Relaxed surfaces of TiHf2N3 (P-3m1)

Miller indices refer to the conventional cell with roughly a = 3.1 Å, c = 7.6 Å. A slab's termination, or an adsorbate's site, needn't be the most stable one. Unless it was free, the lattice is the bulk crystal's, which may come from another functional.

A (01-12) slab (8 Hf, 12 N and 4 Ti atoms), relaxed in r2SCAN:
24
Lattice="3.1511 0 0 0 9.3856 0 0 0 21.7416" pbc="T T F"
N 0 3.094 7.484
N 0 6.272 7.495
N 0 9.327 7.539
Hf 1.576 1.446 7.643
Hf 1.576 4.736 7.584
Ti 1.576 7.82 7.75
N 1.576 1.508 9.718
N 1.576 4.673 9.662
N 1.576 7.882 9.725
Hf 0 6.297 9.784
Ti 0 9.374 9.821
Hf 0 3.074 9.85
Ti 1.576 1.598 11.921
Hf 1.576 7.899 11.891
N 0 0.079 12.024
N 0 3.091 12.016
Hf 1.576 4.676 11.957
N 0 6.3 12.079
Ti 0 3.152 13.991
Hf 0 0.141 14.099
N 1.576 1.646 14.203
N 1.576 4.701 14.246
Hf 0 6.237 14.157
N 1.576 7.879 14.257

A (01-12) slab with F added as an adsorbate (1 F, 16 Hf, 24 N and 8 Ti atoms), relaxed in r2SCAN with the first 24 atoms held:
49
Lattice="6.3022 0 0 0 9.3856 0 0 0 21.7416" pbc="T T F"
N 0 3.094 6.234
N 3.151 3.094 6.234
N 0 6.272 6.245
N 3.151 6.272 6.245
Hf 1.576 4.736 6.334
Hf 4.727 4.736 6.334
N 0 9.327 6.289
N 3.151 9.327 6.289
Hf 1.576 1.446 6.393
Hf 4.727 1.446 6.393
Ti 1.576 7.82 6.5
Ti 4.727 7.82 6.5
N 1.576 4.673 8.412
N 4.727 4.673 8.412
N 1.576 1.508 8.468
N 4.727 1.508 8.468
Hf 0 6.297 8.534
Hf 3.151 6.297 8.534
N 1.576 7.882 8.475
N 4.727 7.882 8.475
Hf 0 3.074 8.6
Hf 3.151 3.074 8.6
Ti 0 9.374 8.571
Ti 3.151 9.374 8.571
Ti 1.585 1.603 10.664
Ti 4.717 1.603 10.664
Hf 1.557 4.699 10.707
Hf 4.745 4.699 10.707
Hf 1.56 7.874 10.651
Hf 4.742 7.874 10.651
N 0 0.078 10.762
N 3.151 0.068 10.764
N 0 3.089 10.766
N 3.151 3.109 10.765
N 0 6.296 10.842
N 3.151 6.295 10.826
Ti 0 3.141 12.738
Ti 3.151 3.121 12.732
Hf 0 0.136 12.837
Hf 3.151 0.133 12.832
N 1.574 1.647 12.942
N 4.728 1.647 12.942
N 1.578 4.697 12.949
N 4.724 4.697 12.949
Hf 3.151 6.241 12.903
N 1.586 7.883 12.963
N 4.716 7.883 12.963
Hf 0 6.233 13.191
F 0 6.317 15.127

A (01-12) slab with F added as an adsorbate (1 F, 16 Hf, 24 N and 8 Ti atoms), relaxed in r2SCAN with the first 24 atoms held:
49
Lattice="6.3022 0 0 0 9.3856 0 0 0 21.7416" pbc="T T F"
N 0 3.094 6.234
N 3.151 3.094 6.234
N 0 6.272 6.245
N 3.151 6.272 6.245
Hf 1.576 4.736 6.334
Hf 4.727 4.736 6.334
N 0 9.327 6.289
N 3.151 9.327 6.289
Hf 1.576 1.446 6.393
Hf 4.727 1.446 6.393
Ti 1.576 7.82 6.5
Ti 4.727 7.82 6.5
N 1.576 4.673 8.412
N 4.727 4.673 8.412
N 1.576 1.508 8.468
N 4.727 1.508 8.468
Hf 0 6.297 8.534
Hf 3.151 6.297 8.534
N 1.576 7.882 8.475
N 4.727 7.882 8.475
Hf 0 3.074 8.6
Hf 3.151 3.074 8.6
Ti 0 9.374 8.571
Ti 3.151 9.374 8.571
Ti 4.727 1.596 10.633
Hf 1.576 7.882 10.648
Ti 1.576 1.607 10.672
Hf 1.576 4.7 10.683
Hf 4.727 4.705 10.735
Hf 4.727 7.86 10.663
N 3.158 0.075 10.752
N 6.296 0.075 10.752
N 3.157 3.098 10.76
N 6.296 3.098 10.76
N 0.001 6.298 10.894
N 3.15 6.298 10.894
Ti 0.012 3.126 12.725
Ti 3.139 3.126 12.725
Hf 0.002 0.138 12.824
Hf 3.149 0.138 12.824
N 1.576 4.604 12.84
N 1.576 1.646 12.932
N 4.727 1.651 12.942
N 1.576 7.968 12.853
N 4.727 4.724 13.023
N 4.727 7.865 13.036
Hf 0.054 6.225 13.064
Hf 3.097 6.225 13.064
F 1.576 6.282 14.728
